Relaxed point defects in PbTiBe4O7 (P63mc)

Each is one defect in a periodic cell, named by the atoms that it adds and removes. Nearby atoms may have rearranged, and its site needn't be the most stable one. Unless it was free, the lattice is the bulk crystal's, which may come from another functional.

One O vacancy (Be32O55Pb8Ti8), relaxed in r2SCAN:
103
Lattice="-5.4586 0 8.9135 -5.4586 0 -8.9135 16.3759 -9.4547 0" pbc="T T T"
Be 2.736 -4.722 -8.438
Be -5.46 -0.009 -8.431
Pb 8.106 -7.851 -7.878
Pb -0.044 -3.103 -7.886
O 4.06 -5.49 -7.836
O -4.129 -0.77 -7.833
Be 4.107 -5.511 -6.185
Be -4.091 -0.801 -6.18
O 6.802 -7.075 -5.674
O -1.388 -2.353 -5.672
O 2.733 -4.716 -5.635
O -5.467 -0.009 -5.634
Ti 8.18 -7.894 -4.508
Ti 0.009 -3.138 -4.512
Be 2.731 -4.721 -3.975
Be -5.463 -0.004 -3.974
O 6.802 -8.691 -3.385
O 9.592 -8.685 -3.39
O 12.248 -8.673 -3.402
O 2.714 -6.271 -3.404
Pb 5.504 -6.285 -3.386
O 8.182 -6.27 -3.395
O -1.394 -3.957 -3.394
O 1.399 -3.965 -3.39
O 4.062 -3.962 -3.393
Pb -2.728 -1.621 -3.378
O -5.451 -1.536 -3.39
O 0.017 -1.545 -3.385
Be 6.828 -8.663 -1.717
Be 9.552 -8.662 -1.723
Be 12.274 -8.665 -1.728
Be 2.718 -6.298 -1.73
Be 8.191 -6.306 -1.73
Be -1.36 -3.951 -1.739
Be 1.365 -3.946 -1.732
Be 4.088 -3.938 -1.738
Be -5.456 -1.571 -1.736
Be 0.007 -1.577 -1.727
O 10.916 -9.452 -1.174
O 8.189 -9.438 -1.238
O 13.644 -9.423 -1.223
O 4.058 -7.107 -1.229
O 6.838 -7.099 -1.232
O 9.531 -7.102 -1.232
O 0.001 -4.688 -1.202
O 2.73 -4.73 -1.18
O 5.458 -4.689 -1.225
O -4.12 -2.379 -1.219
O -1.337 -2.381 -1.225
O 1.339 -2.383 -1.212
Ti 5.445 -6.299 -0.086
Ti 10.866 -6.324 -0.089
Ti -2.722 -1.575 -0.055
Ti -8.192 -1.528 -0.055
Be 10.901 -9.443 0.485
Be 2.724 -4.726 0.48
Pb 0.029 -3.186 1.034
O 5.456 -7.918 1.078
O 10.943 -7.915 1.074
O 1.4 -5.498 1.065
O 4.063 -5.496 1.061
O 6.855 -5.492 1.077
O -2.727 -3.187 1.064
O 2.733 -3.188 1.066
O -6.78 -0.79 1.076
O -4.129 -0.769 1.064
O -1.332 -0.773 1.066
Pb 8.039 -7.787 1.331
Be 5.337 -7.959 2.673
Be 10.921 -7.881 2.724
Be 1.377 -5.516 2.711
Be 4.1 -5.518 2.704
Be 6.833 -5.37 2.672
Be 2.736 -3.161 2.717
Be -2.723 -3.135 2.713
Be -6.818 -0.79 2.73
Be -4.095 -0.787 2.72
Be -1.376 -0.802 2.714
O 4.146 -7.076 3.242
O 0.01 -4.759 3.242
O 5.473 -4.778 3.24
O 1.398 -2.356 3.245
O -4.064 -2.349 3.235
O -1.39 -2.349 3.24
O -2.728 -0.034 3.237
O 9.596 -7.066 3.263
O 2.742 -4.734 3.278
O -8.187 -0.05 3.265
O -5.454 -0.002 3.286
Ti 0 -3.152 4.382
Ti 8.233 -7.903 4.473
Be 2.739 -4.734 4.933
Be -5.436 -0.012 4.938
Pb 5.493 -6.326 5.413
O 9.626 -8.711 5.542
O 1.404 -3.961 5.523
Pb -2.716 -1.581 5.55
Be 9.562 -8.676 7.195
Be 1.37 -3.939 7.18
O 6.854 -7.112 7.701
O 2.731 -4.729 7.739
O -1.333 -2.379 7.697
O -5.453 -0.002 7.75
